Relaxed structures from a DFT study of the reaction O-H* + MoOCl4 → O-MoOCl3* + HCl (first ligand exchange) on hydroxylated α-Al2O3(0001), with 15.3 bridging OH per nm²

They can include metastable forms and reference structures, such as a clean host or a free molecule. Learned potentials proposed many of the starting structures, and made any amorphous part.

A slab (Al49Cl3H20MoO85), relaxed in r2SCAN+rVV10 with the first 35 atoms held:
158
Lattice="12.5758 0 0 -6.2879 10.891 0 0 0 25" pbc="T T F"
Al 0.001 0 6
Al 8.085 1.556 6
Al 3.594 3.112 6
Al -0.897 4.668 6
Al 7.187 6.224 6
Al 2.696 7.78 6
Al -1.796 9.335 6
O 11.002 0.59 6.137
O 1.299 1.069 6.137
O 3.871 1.453 6.137
O 6.511 2.146 6.137
O 9.383 2.625 6.137
O -0.621 3.009 6.137
O 2.019 3.702 6.137
O 4.892 4.181 6.137
O 7.464 4.565 6.137
O -2.472 5.258 6.137
O 0.401 5.737 6.137
O 2.972 6.121 6.137
O 5.612 6.814 6.137
O -4.091 7.293 6.137
O -1.519 7.677 6.137
O 1.121 8.369 6.137
O 3.994 8.848 6.137
O 6.565 9.233 6.137
O -3.37 9.925 6.137
O -0.498 10.404 6.137
O 2.074 10.789 6.137
Al 5.391 1.038 7.002
Al 0.899 2.594 7.002
Al 8.984 4.149 7.002
Al 4.492 5.705 7.002
Al 0.001 7.261 7.002
Al -4.491 8.817 7.002
Al 3.594 10.373 7.002
Al 2.695 0.515 7.281
Al 10.777 2.073 7.282
Al 6.292 3.629 7.282
Al 1.796 5.189 7.275
Al -2.695 6.744 7.281
Al 5.393 8.299 7.281
Al 0.898 9.857 7.282
O 4.273 0.07 8.283
O 6.787 0.562 8.281
O 9.597 0.934 8.281
O -0.217 1.622 8.284
O 2.295 2.114 8.277
O 5.107 2.491 8.28
O 7.871 3.175 8.285
O 10.386 3.664 8.281
O 0.612 4.044 8.281
O 3.379 4.733 8.278
O 5.893 5.223 8.279
O 8.703 5.596 8.279
O -1.114 6.29 8.275
O 1.401 6.784 8.275
O 4.211 7.155 8.273
O 6.972 7.841 8.278
O -3.094 8.341 8.274
O -0.284 8.715 8.279
O 2.476 9.404 8.278
O 4.991 9.895 8.276
O -4.778 10.268 8.277
Al 3.598 3.107 9.134
Al -0.906 4.669 9.145
Al 2.7 7.79 9.143
Al 8.086 1.553 9.165
Al 7.197 6.22 9.156
Al -1.802 9.337 9.162
Al 6.285 10.884 9.154
Al 5.389 1.035 9.622
Al 0.888 2.577 9.6
Al 8.982 4.141 9.623
Al 4.514 5.71 9.595
Al -0.013 7.285 9.603
Al -4.492 8.813 9.613
Al 3.588 10.378 9.621
O 2.204 3.604 10.443
O 0.216 5.64 10.446
O 2.98 6.354 10.435
O -1.533 7.901 10.448
O 8.355 0.124 10.467
O 11.184 0.478 10.474
O 1.103 0.957 10.465
O 3.855 1.685 10.465
O 6.688 2.039 10.478
O 9.207 2.52 10.484
O -0.592 3.23 10.501
O 4.695 4.084 10.479
O 7.461 4.783 10.468
O -2.273 5.135 10.461
O 5.806 6.696 10.457
O 8.304 7.18 10.463
O 1.31 8.244 10.471
O 3.81 8.736 10.455
O 6.559 9.445 10.46
O -3.192 9.813 10.467
O -0.69 10.297 10.47
Al 1.811 5.218 11.228
Al 2.68 0.511 11.391
Al 10.789 2.069 11.432
Al 6.293 3.627 11.418
Al -2.688 6.74 11.387
Al 5.395 8.275 11.394
Al 0.894 9.856 11.411
Al 8.063 1.573 11.746
Al 3.583 3.128 11.695
Al -0.895 4.689 11.724
Al 7.178 6.235 11.73
Al 2.685 7.813 11.725
Al -1.818 9.365 11.746
Al 6.247 10.862 11.724
O 2.342 2.082 12.548
O 4.217 7.297 12.53
O -0.27 8.877 12.54
O 4.034 0.012 12.612
O 6.921 0.449 12.598
O 9.604 1.112 12.584
O 5.076 2.678 12.589
O 7.653 3.099 12.634
O -1.969 3.561 12.634
O 0.747 4.332 12.62
O 3.166 4.724 12.599
O 6.022 5.121 12.597
H 3.947 5.322 12.611
O 8.722 5.754 12.561
O -1.298 6.217 12.58
O 1.587 6.6 12.637
H -0.613 6.903 12.62
O 6.768 7.752 12.62
O -2.939 8.219 12.608
O 2.267 9.314 12.608
O 5.115 9.741 12.591
O -4.773 10.447 12.564
H 4.787 0.622 12.68
O -0.456 1.455 12.672
H 1.11 3.427 12.686
H 8.391 3.73 12.671
H 7.521 8.365 12.659
H 3.021 9.923 12.678
H 0.379 1.911 12.809
H 7.184 0.166 13.477
H 9.772 1.316 13.504
H 2.571 1.993 13.486
H 5.174 2.89 13.519
H -1.648 3.385 13.524
H 6.312 4.884 13.481
H 8.912 5.957 13.477
H 4.355 7.409 13.473
H -2.597 7.968 13.471
H -0.001 8.785 13.465
H 5.421 9.488 13.464
H -4.57 10.612 13.485
Mo 1.757 5.633 14.231
O 3.181 6.159 14.924
Cl 2.504 3.449 15.164
Cl 0.839 7.695 15.199
Cl -0.16 4.877 15.394

A slab (Al49Cl3H20MoO85), relaxed in r2SCAN+rVV10 with the first 35 atoms held:
158
Lattice="12.5758 0 0 -6.2879 10.891 0 0 0 25" pbc="T T F"
Al 0.001 0 6
Al 8.085 1.556 6
Al 3.594 3.112 6
Al -0.897 4.668 6
Al 7.187 6.224 6
Al 2.696 7.78 6
Al -1.796 9.335 6
O 11.002 0.59 6.137
O 1.299 1.069 6.137
O 3.871 1.453 6.137
O 6.511 2.146 6.137
O 9.383 2.625 6.137
O -0.621 3.009 6.137
O 2.019 3.702 6.137
O 4.892 4.181 6.137
O 7.464 4.565 6.137
O -2.472 5.258 6.137
O 0.401 5.737 6.137
O 2.972 6.121 6.137
O 5.612 6.814 6.137
O -4.091 7.293 6.137
O -1.519 7.677 6.137
O 1.121 8.369 6.137
O 3.994 8.848 6.137
O 6.565 9.233 6.137
O -3.37 9.925 6.137
O -0.498 10.404 6.137
O 2.074 10.789 6.137
Al 5.391 1.038 7.002
Al 0.899 2.594 7.002
Al 8.984 4.149 7.002
Al 4.492 5.705 7.002
Al 0.001 7.261 7.002
Al -4.491 8.817 7.002
Al 3.594 10.373 7.002
Al 2.695 0.517 7.284
Al 10.779 2.071 7.281
Al 6.292 3.63 7.281
Al 1.798 5.188 7.278
Al -2.697 6.744 7.276
Al 5.39 8.299 7.284
Al 0.901 9.856 7.279
O 4.277 0.071 8.282
O 6.789 0.558 8.276
O 9.6 0.93 8.277
O -0.211 1.621 8.282
O 2.297 2.126 8.297
O 5.11 2.494 8.288
O 7.87 3.173 8.279
O 10.38 3.667 8.27
O 0.623 4.045 8.291
O 3.378 4.724 8.288
O 5.885 5.218 8.286
O 8.697 5.597 8.273
O -1.123 6.292 8.263
O 1.4 6.782 8.274
O 4.205 7.15 8.279
O 6.972 7.844 8.275
O -3.091 8.342 8.273
O -0.286 8.715 8.276
O 2.479 9.4 8.276
O 4.994 9.893 8.277
O -4.773 10.272 8.278
Al -0.917 4.668 9.132
Al 8.091 1.549 9.155
Al 3.607 3.11 9.155
Al 7.19 6.223 9.15
Al 2.696 7.785 9.154
Al -1.802 9.34 9.152
Al -6.285 10.886 9.161
Al 5.401 1.03 9.618
Al 0.893 2.585 9.62
Al 8.972 4.14 9.612
Al 4.501 5.707 9.614
Al -0.013 7.291 9.587
Al -4.491 8.816 9.611
Al 3.599 10.366 9.618
O 0.159 5.647 10.406
O 8.313 7.18 10.449
O 8.366 0.112 10.462
O 11.193 0.475 10.467
O 1.121 0.967 10.474
O 3.865 1.674 10.461
O 6.702 2.034 10.461
O 9.202 2.512 10.464
O -0.625 3.232 10.455
O 2.229 3.621 10.539
O 4.676 4.09 10.53
O 7.459 4.785 10.459
O -2.299 5.136 10.459
O 2.969 6.301 10.46
O 5.81 6.703 10.454
O -1.521 7.9 10.455
O 1.318 8.234 10.46
O 3.814 8.726 10.454
O 6.572 9.461 10.459
O -3.18 9.81 10.463
O -0.671 10.289 10.468
Al 1.677 5.229 11.239
Al 2.697 0.495 11.401
Al 10.781 2.061 11.397
Al 6.307 3.638 11.406
Al -2.691 6.736 11.384
Al 5.414 8.3 11.406
Al 0.929 9.825 11.392
Al 12.555 0.01 11.745
Al 8.064 1.567 11.727
Al 3.611 3.066 11.737
Al -0.942 4.67 11.711
Al 7.191 6.249 11.718
Al 2.749 7.765 11.744
Al -1.799 9.345 11.722
O 5.152 2.63 12.539
O 0.653 4.231 12.5
O 1.682 6.549 12.532
O 6.947 0.419 12.606
O 9.605 1.098 12.568
O -0.42 1.542 12.625
O 2.454 1.991 12.607
O 7.663 3.095 12.616
O -2.037 3.55 12.616
O 6.024 5.149 12.576
O 8.722 5.756 12.557
O -1.307 6.202 12.603
H -0.6 6.867 12.614
O 4.282 7.368 12.591
O 6.811 7.775 12.595
O -2.935 8.218 12.593
H 7.563 8.387 12.626
O -0.258 8.837 12.568
O 2.283 9.278 12.618
O 5.124 9.776 12.584
O -4.759 10.434 12.568
O -2.207 10.86 12.621
H 4.835 0.581 12.657
H 0.333 2.155 12.653
H 8.411 3.712 12.674
H 4.575 6.454 12.706
H 3.044 9.879 12.684
O 3.373 4.423 13.321
H 0.726 4.515 13.42
H 5.348 9.418 13.447
H 7.312 0.167 13.458
H 9.776 1.319 13.483
H 2.729 1.735 13.492
H 5.4 2.745 13.463
H -1.669 3.282 13.461
H 6.259 4.909 13.48
H 8.87 5.976 13.476
H 1.543 6.461 13.479
H -2.603 7.956 13.455
H -0.099 9.106 13.474
H -4.592 10.609 13.494
Mo 3.352 4.404 15.066
Cl 5.611 3.766 15.415
Cl 1.157 5.319 15.374
O 2.821 2.897 15.583
Cl 3.976 6.279 16.292

A slab (Al49Cl3H20MoO85), relaxed in r2SCAN+rVV10 with the first 35 atoms held:
158
Lattice="12.5758 0 0 -6.2879 10.891 0 0 0 25" pbc="T T F"
Al 0.001 0 6
Al 8.085 1.556 6
Al 3.594 3.112 6
Al -0.897 4.668 6
Al 7.187 6.224 6
Al 2.696 7.78 6
Al -1.796 9.335 6
O 11.002 0.59 6.137
O 1.299 1.069 6.137
O 3.871 1.453 6.137
O 6.511 2.146 6.137
O 9.383 2.625 6.137
O -0.621 3.009 6.137
O 2.019 3.702 6.137
O 4.892 4.181 6.137
O 7.464 4.565 6.137
O -2.472 5.258 6.137
O 0.401 5.737 6.137
O 2.972 6.121 6.137
O 5.612 6.814 6.137
O -4.091 7.293 6.137
O -1.519 7.677 6.137
O 1.121 8.369 6.137
O 3.994 8.848 6.137
O 6.565 9.233 6.137
O -3.37 9.925 6.137
O -0.498 10.404 6.137
O 2.074 10.789 6.137
Al 5.391 1.038 7.002
Al 0.899 2.594 7.002
Al 8.984 4.149 7.002
Al 4.492 5.705 7.002
Al 0.001 7.261 7.002
Al -4.491 8.817 7.002
Al 3.594 10.373 7.002
Al 2.696 0.517 7.277
Al 10.778 2.075 7.279
Al 6.291 3.631 7.281
Al 1.796 5.187 7.279
Al -2.695 6.743 7.282
Al 5.392 8.299 7.283
Al 0.899 9.857 7.282
O 4.278 0.066 8.276
O 6.792 0.563 8.277
O 9.598 0.935 8.278
O -0.216 1.619 8.28
O 2.299 2.108 8.265
O 5.109 2.488 8.274
O 7.87 3.179 8.281
O 10.383 3.67 8.276
O 0.614 4.046 8.278
O 3.372 4.738 8.291
O 5.889 5.227 8.274
O 8.701 5.601 8.278
O -1.109 6.289 8.281
O 1.402 6.788 8.286
O 4.199 7.151 8.292
O 6.97 7.845 8.275
O -3.09 8.34 8.273
O -0.276 8.712 8.285
O 2.472 9.403 8.287
O 4.989 9.894 8.277
O -4.776 10.267 8.275
Al 3.601 3.097 9.139
Al -0.902 4.664 9.15
Al 8.088 1.56 9.158
Al 7.187 6.224 9.15
Al 2.691 7.789 9.157
Al -1.796 9.338 9.15
Al 6.289 10.882 9.155
Al 5.398 1.038 9.614
Al 0.883 2.568 9.593
Al 8.982 4.154 9.616
Al 4.493 5.708 9.617
Al -0.004 7.274 9.614
Al -4.49 8.82 9.609
Al 3.593 10.387 9.616
O 2.21 3.544 10.423
O 8.361 0.131 10.463
O 11.191 0.488 10.466
O 1.116 0.958 10.46
O 3.878 1.673 10.462
O 6.698 2.042 10.469
O 9.206 2.529 10.47
O -0.608 3.247 10.464
O 4.705 4.073 10.458
O 7.461 4.793 10.461
O -2.277 5.152 10.461
O 0.238 5.652 10.472
O 2.929 6.351 10.513
O 5.8 6.707 10.452
O 8.299 7.19 10.458
O -1.526 7.903 10.453
O 1.305 8.241 10.522
O 3.81 8.743 10.455
O 6.566 9.459 10.456
O -3.183 9.817 10.459
O -0.678 10.301 10.46
Al 1.814 5.084 11.268
Al 2.7 0.517 11.391
Al 10.793 2.09 11.401
Al 6.294 3.637 11.399
Al -2.705 6.75 11.385
Al 5.413 8.308 11.389
Al 0.899 9.877 11.405
Al 12.559 0.025 11.731
Al 8.071 1.591 11.735
Al 3.591 3.121 11.717
Al -0.912 4.718 11.732
Al 7.166 6.248 11.722
Al 2.719 7.855 11.738
Al -1.818 9.36 11.717
O 0.661 4.347 12.54
O 3.134 4.678 12.54
O 4.243 7.347 12.517
O -0.267 8.884 12.545
O 6.931 0.464 12.606
O 9.615 1.122 12.572
O -0.407 1.555 12.622
O 2.432 2.02 12.589
H 0.368 2.138 12.647
O 5.112 2.674 12.579
O 7.66 3.113 12.626
O -2.016 3.578 12.613
O 6.017 5.13 12.586
H 3.89 5.284 12.6
O 8.704 5.769 12.56
O -1.338 6.236 12.603
O 6.771 7.77 12.615
O -2.946 8.235 12.601
O 2.288 9.369 12.607
O 5.133 9.793 12.584
O -4.76 10.442 12.558
O -2.218 10.882 12.618
H 4.825 0.601 12.657
H 8.4 3.742 12.662
H -0.666 6.931 12.661
H 7.526 8.38 12.657
H 3.032 9.994 12.655
O 1.704 6.877 13.156
H 7.254 0.191 13.469
H 9.78 1.329 13.492
H 2.76 1.764 13.455
H 5.279 2.899 13.494
H -1.666 3.318 13.469
H 0.897 4.432 13.466
H 6.313 4.899 13.469
H 8.886 5.996 13.472
H 4.464 7.306 13.45
H -2.595 7.98 13.46
H -0.178 9.072 13.484
H 5.399 9.515 13.463
H -4.577 10.619 13.48
Mo 1.684 6.828 14.909
Cl 3.892 6.108 15.326
O 1.093 5.318 15.357
Cl -0.417 7.8 15.392
Cl 2.447 8.721 16.086

A slab (Al49Cl3H20MoO85), relaxed in r2SCAN+rVV10 with the first 35 atoms held:
158
Lattice="12.5758 0 0 -6.2879 10.891 0 0 0 25" pbc="T T F"
Al 0.001 0 6
Al 8.085 1.556 6
Al 3.594 3.112 6
Al -0.897 4.668 6
Al 7.187 6.224 6
Al 2.696 7.78 6
Al -1.796 9.335 6
O 11.002 0.59 6.137
O 1.299 1.069 6.137
O 3.871 1.453 6.137
O 6.511 2.146 6.137
O 9.383 2.625 6.137
O -0.621 3.009 6.137
O 2.019 3.702 6.137
O 4.892 4.181 6.137
O 7.464 4.565 6.137
O -2.472 5.258 6.137
O 0.401 5.737 6.137
O 2.972 6.121 6.137
O 5.612 6.814 6.137
O -4.091 7.293 6.137
O -1.519 7.677 6.137
O 1.121 8.369 6.137
O 3.994 8.848 6.137
O 6.565 9.233 6.137
O -3.37 9.925 6.137
O -0.498 10.404 6.137
O 2.074 10.788 6.137
Al 5.39 1.038 7.002
Al 0.899 2.594 7.002
Al 8.984 4.149 7.002
Al 4.492 5.705 7.002
Al 0.001 7.261 7.002
Al -4.49 8.817 7.002
Al 3.594 10.373 7.002
Al 2.694 0.518 7.282
Al 10.779 2.074 7.282
Al 6.291 3.63 7.282
Al 1.796 5.186 7.277
Al -2.696 6.742 7.281
Al 5.393 8.3 7.28
Al 0.899 9.858 7.281
O 4.278 0.067 8.285
O 6.788 0.559 8.284
O 9.596 0.934 8.279
O -0.215 1.626 8.283
O 2.297 2.117 8.276
O 5.108 2.49 8.281
O 7.868 3.174 8.284
O 10.382 3.665 8.28
O 0.612 4.05 8.282
O 3.377 4.731 8.28
O 5.889 5.222 8.278
O 8.699 5.596 8.278
O -1.115 6.291 8.28
O 1.398 6.785 8.279
O 4.209 7.155 8.27
O 6.973 7.844 8.274
O -3.09 8.337 8.277
O -0.285 8.714 8.285
O 2.475 9.403 8.279
O 4.994 9.897 8.274
O -4.773 10.267 8.274
Al 3.598 3.106 9.141
Al 2.702 7.787 9.137
Al 8.088 1.555 9.162
Al -0.91 4.664 9.151
Al 7.19 6.222 9.154
Al -1.803 9.337 9.155
Al -6.283 10.889 9.155
Al 5.39 1.034 9.623
Al 0.889 2.58 9.612
Al 8.972 4.143 9.624
Al 4.508 5.705 9.602
Al -0.013 7.28 9.6
Al -4.493 8.816 9.611
Al 3.602 10.384 9.615
O 2.973 6.347 10.435
O 5.805 6.703 10.448
O 3.818 8.74 10.444
O 8.365 0.123 10.465
O 11.19 0.485 10.465
O 1.119 0.955 10.456
O 3.861 1.676 10.463
O 6.688 2.031 10.482
O 9.202 2.521 10.479
O -0.597 3.25 10.491
O 2.195 3.601 10.455
O 4.684 4.08 10.484
O 7.447 4.78 10.467
O -2.285 5.141 10.461
O 0.202 5.651 10.462
O 8.294 7.179 10.454
O -1.524 7.895 10.474
O 1.307 8.245 10.485
O 6.569 9.455 10.457
O -3.181 9.812 10.462
O -0.673 10.286 10.482
Al 1.792 5.214 11.244
Al 2.692 0.507 11.41
Al 10.792 2.078 11.429
Al 6.28 3.625 11.424
Al -2.729 6.726 11.382
Al 5.417 8.298 11.396
Al 0.923 9.855 11.386
Al 12.556 0.007 11.725
Al 8.066 1.578 11.74
Al 3.562 3.113 11.708
Al -0.914 4.7 11.736
Al 7.145 6.233 11.73
Al 2.748 7.813 11.707
Al -1.814 9.343 11.724
O 4.258 7.308 12.499
O 6.936 0.419 12.609
O 9.601 1.112 12.588
O -0.425 1.511 12.616
O 2.403 2.018 12.562
O 5.076 2.675 12.588
O 7.645 3.091 12.636
O -1.986 3.56 12.63
O 3.109 4.697 12.619
O 5.996 5.118 12.597
O 8.68 5.745 12.551
O -1.397 6.194 12.625
O 1.629 6.655 12.646
O 6.777 7.765 12.612
O -2.966 8.225 12.58
H 7.535 8.372 12.643
O -0.265 8.801 12.616
O 2.278 9.306 12.607
O 5.125 9.772 12.58
O -4.767 10.436 12.572
O -2.214 10.86 12.625
H 4.806 0.605 12.68
H 0.337 2.092 12.747
H 8.383 3.721 12.678
O 0.697 4.393 12.653
H 3.879 5.3 12.709
H 3.026 9.923 12.683
H -0.835 6.958 12.786
H 0.844 7.214 12.776
H 7.304 0.181 13.463
H 9.784 1.365 13.495
H 2.623 1.893 13.493
H 5.174 2.886 13.519
H -1.618 3.371 13.508
H 6.268 4.902 13.491
H 8.897 5.9 13.47
H 4.334 7.324 13.459
H -2.745 8.006 13.486
H -0.147 9.163 13.499
H 5.409 9.504 13.457
H -4.616 10.679 13.487
Mo 1.504 4.971 14.244
O 0.505 6.1 14.953
Cl -0.096 3.395 15.219
Cl 3.3 6.344 15.174
Cl 2.904 3.344 15.335

A slab (Al49Cl3H20MoO85), relaxed in r2SCAN+rVV10 with the first 35 atoms held:
158
Lattice="12.5758 0 0 -6.2879 10.891 0 0 0 25" pbc="T T F"
Al 0.001 0 6
Al 8.085 1.556 6
Al 3.594 3.112 6
Al -0.897 4.668 6
Al 7.187 6.224 6
Al 2.696 7.78 6
Al -1.796 9.335 6
O 11.002 0.59 6.137
O 1.299 1.069 6.137
O 3.871 1.453 6.137
O 6.511 2.146 6.137
O 9.383 2.625 6.137
O -0.621 3.009 6.137
O 2.019 3.702 6.137
O 4.892 4.181 6.137
O 7.464 4.565 6.137
O -2.472 5.258 6.137
O 0.401 5.737 6.137
O 2.972 6.121 6.137
O 5.612 6.814 6.137
O -4.091 7.293 6.137
O -1.519 7.677 6.137
O 1.121 8.369 6.137
O 3.994 8.848 6.137
O 6.565 9.233 6.137
O -3.37 9.925 6.137
O -0.498 10.404 6.137
O 2.074 10.788 6.137
Al 5.39 1.038 7.002
Al 0.899 2.594 7.002
Al 8.984 4.149 7.002
Al 4.492 5.705 7.002
Al 0.001 7.261 7.002
Al -4.49 8.817 7.002
Al 3.594 10.373 7.002
Al 2.695 0.518 7.285
Al 10.779 2.071 7.281
Al 6.291 3.629 7.282
Al 1.799 5.188 7.279
Al -2.696 6.743 7.276
Al 5.39 8.299 7.282
Al 0.901 9.856 7.279
O 4.277 0.071 8.284
O 6.789 0.559 8.277
O 9.599 0.931 8.277
O -0.212 1.621 8.279
O 2.298 2.126 8.301
O 5.109 2.494 8.292
O 7.869 3.173 8.279
O 10.379 3.667 8.27
O 0.624 4.046 8.293
O 3.379 4.724 8.289
O 5.885 5.217 8.285
O 8.697 5.597 8.272
O -1.122 6.292 8.265
O 1.4 6.782 8.275
O 4.204 7.15 8.276
O 6.973 7.844 8.273
O -3.09 8.342 8.272
O -0.285 8.715 8.278
O 2.477 9.4 8.276
O 4.993 9.893 8.276
O -4.773 10.271 8.277
Al -0.916 4.667 9.134
Al 7.19 6.223 9.146
Al 8.09 1.549 9.156
Al 3.606 3.11 9.168
Al 2.697 7.784 9.151
Al -1.801 9.339 9.153
Al -6.286 10.887 9.158
Al 5.4 1.031 9.62
Al 0.894 2.586 9.622
Al 8.972 4.141 9.611
Al 4.502 5.704 9.612
Al -0.014 7.291 9.588
Al -4.492 8.815 9.609
Al 3.596 10.367 9.616
O -0.629 3.233 10.449
O 0.162 5.652 10.413
O 5.81 6.708 10.442
O 8.314 7.181 10.448
O 8.364 0.113 10.462
O 11.19 0.474 10.464
O 1.117 0.962 10.468
O 3.871 1.674 10.474
O 6.699 2.035 10.466
O 9.201 2.514 10.465
O 2.235 3.622 10.54
O 4.672 4.088 10.537
O 7.459 4.785 10.454
O -2.299 5.137 10.46
O 2.97 6.301 10.456
O -1.521 7.901 10.456
O 1.318 8.228 10.467
O 3.812 8.726 10.451
O 6.569 9.458 10.455
O -3.179 9.808 10.461
O -0.671 10.289 10.469
Al 1.683 5.233 11.241
Al 2.696 0.489 11.392
Al 10.782 2.062 11.393
Al 6.306 3.639 11.404
Al -2.69 6.739 11.385
Al 5.411 8.297 11.4
Al 0.929 9.827 11.395
Al 12.551 0.004 11.74
Al 8.064 1.571 11.73
Al -0.946 4.673 11.714
Al 7.19 6.25 11.708
Al 2.745 7.765 11.738
Al -1.797 9.345 11.724
Al 3.61 3.068 11.769
O 0.655 4.238 12.467
O 6.001 5.158 12.536
O 6.951 0.42 12.609
O 9.606 1.1 12.567
O -0.421 1.536 12.62
O 2.43 1.971 12.581
H 0.34 2.138 12.643
O 5.16 2.63 12.568
O 7.661 3.102 12.619
O -2.032 3.547 12.618
O 8.717 5.756 12.554
O -1.312 6.202 12.607
O 1.686 6.549 12.565
H -0.585 6.844 12.635
O 4.278 7.36 12.587
O 6.806 7.771 12.592
O -2.935 8.219 12.596
H 7.558 8.385 12.621
O -0.257 8.841 12.567
O 2.287 9.278 12.616
O 5.12 9.771 12.581
O -4.763 10.422 12.559
O -2.212 10.859 12.624
H 4.826 0.583 12.664
H 8.406 3.722 12.675
H 4.582 6.445 12.681
H 3.048 9.88 12.678
H 0.774 4.32 13.417
O 3.315 4.269 13.443
H 5.345 9.412 13.443
H 7.321 0.162 13.457
H 9.781 1.321 13.482
H 2.65 1.718 13.48
H 5.397 2.825 13.478
H -1.663 3.276 13.462
H 6.172 4.956 13.464
H 8.858 5.979 13.474
H 1.857 6.423 13.502
H -2.595 7.95 13.452
H -0.089 9.092 13.475
H -4.588 10.574 13.487
Mo 3.223 4.539 15.197
Cl 1.211 3.331 15.299
O 2.775 6.145 15.304
Cl 5.555 4.347 15.417
Cl 3.32 3.882 17.452

A slab (Al49Cl3H20MoO85), relaxed in r2SCAN+rVV10 with the first 35 atoms held:
158
Lattice="12.5758 0 0 -6.2879 10.891 0 0 0 25" pbc="T T F"
Al 0.001 0 6
Al 8.085 1.556 6
Al 3.594 3.112 6
Al -0.897 4.668 6
Al 7.187 6.224 6
Al 2.696 7.78 6
Al -1.796 9.335 6
O 11.002 0.59 6.137
O 1.299 1.069 6.137
O 3.871 1.453 6.137
O 6.511 2.146 6.137
O 9.383 2.625 6.137
O -0.621 3.009 6.137
O 2.019 3.702 6.137
O 4.892 4.181 6.137
O 7.464 4.565 6.137
O -2.472 5.258 6.137
O 0.401 5.737 6.137
O 2.972 6.121 6.137
O 5.612 6.814 6.137
O -4.091 7.293 6.137
O -1.519 7.677 6.137
O 1.121 8.369 6.137
O 3.994 8.848 6.137
O 6.565 9.233 6.137
O -3.37 9.925 6.137
O -0.498 10.404 6.137
O 2.074 10.788 6.137
Al 5.39 1.038 7.002
Al 0.899 2.594 7.002
Al 8.984 4.149 7.002
Al 4.492 5.705 7.002
Al 0.001 7.261 7.002
Al -4.49 8.817 7.002
Al 3.594 10.373 7.002
Al 2.695 0.517 7.284
Al 10.779 2.071 7.281
Al 6.292 3.63 7.281
Al 1.798 5.188 7.278
Al -2.697 6.743 7.276
Al 5.391 8.299 7.284
Al 0.901 9.856 7.279
O 4.277 0.071 8.283
O 6.789 0.558 8.276
O 9.6 0.931 8.277
O -0.211 1.621 8.282
O 2.297 2.126 8.297
O 5.11 2.495 8.288
O 7.87 3.173 8.279
O 10.38 3.667 8.27
O 0.623 4.045 8.291
O 3.378 4.725 8.288
O 5.885 5.218 8.286
O 8.697 5.597 8.273
O -1.123 6.292 8.263
O 1.4 6.782 8.274
O 4.205 7.15 8.279
O 6.972 7.844 8.276
O -3.091 8.342 8.273
O -0.286 8.715 8.276
O 2.479 9.4 8.276
O 4.994 9.893 8.277
O -4.772 10.272 8.278
Al -0.916 4.668 9.133
Al 8.091 1.549 9.155
Al 3.607 3.11 9.155
Al 7.19 6.223 9.151
Al 2.696 7.786 9.155
Al -1.802 9.34 9.152
Al -6.285 10.887 9.161
Al 5.401 1.03 9.619
Al 0.893 2.585 9.621
Al 8.972 4.14 9.612
Al 4.501 5.707 9.614
Al -0.013 7.291 9.587
Al -4.491 8.816 9.612
Al 3.599 10.366 9.618
O 0.159 5.647 10.406
O 8.313 7.18 10.449
O 8.366 0.112 10.462
O 11.193 0.475 10.467
O 1.121 0.967 10.475
O 3.865 1.674 10.462
O 6.702 2.034 10.462
O 9.203 2.512 10.464
O -0.625 3.233 10.456
O 2.229 3.621 10.539
O 4.676 4.09 10.53
O 7.459 4.785 10.459
O -2.299 5.136 10.459
O 2.969 6.301 10.46
O 5.81 6.703 10.454
O -1.521 7.9 10.456
O 1.318 8.235 10.46
O 3.814 8.727 10.454
O 6.572 9.461 10.459
O -3.18 9.81 10.464
O -0.671 10.289 10.468
Al 1.678 5.229 11.24
Al 2.697 0.495 11.402
Al 10.781 2.062 11.397
Al 6.307 3.639 11.407
Al -2.691 6.736 11.384
Al 5.415 8.301 11.406
Al 0.929 9.825 11.393
Al 12.555 0.01 11.745
Al 8.065 1.567 11.727
Al 3.611 3.065 11.737
Al -0.942 4.67 11.711
Al 7.191 6.249 11.718
Al 2.75 7.765 11.745
Al -1.799 9.345 11.722
O 5.152 2.631 12.54
O 0.654 4.231 12.5
O 1.683 6.549 12.532
O 6.947 0.419 12.606
O 9.606 1.098 12.567
O -0.42 1.542 12.625
O 2.455 1.991 12.607
O 7.663 3.095 12.617
O -2.037 3.55 12.615
O 6.024 5.15 12.576
O 8.722 5.756 12.556
O -1.307 6.203 12.603
H -0.601 6.868 12.615
O 4.283 7.369 12.591
O 6.811 7.776 12.595
O -2.935 8.218 12.593
H 7.564 8.387 12.626
O -0.258 8.837 12.568
O 2.283 9.278 12.618
O 5.125 9.776 12.584
O -4.759 10.434 12.569
O -2.207 10.86 12.622
H 4.835 0.581 12.657
H 0.333 2.155 12.653
H 8.411 3.712 12.674
H 4.576 6.454 12.707
H 3.044 9.88 12.684
O 3.371 4.425 13.32
H 0.726 4.514 13.421
H 5.348 9.418 13.447
H 7.31 0.168 13.458
H 9.778 1.317 13.483
H 2.729 1.737 13.492
H 5.399 2.747 13.464
H -1.67 3.283 13.462
H 6.258 4.91 13.48
H 8.87 5.975 13.476
H 1.539 6.462 13.479
H -2.605 7.958 13.456
H -0.099 9.106 13.474
H -4.592 10.611 13.494
Mo 3.349 4.404 15.066
Cl 5.609 3.768 15.413
Cl 1.153 5.316 15.373
O 2.82 2.895 15.581
Cl 3.971 6.28 16.292
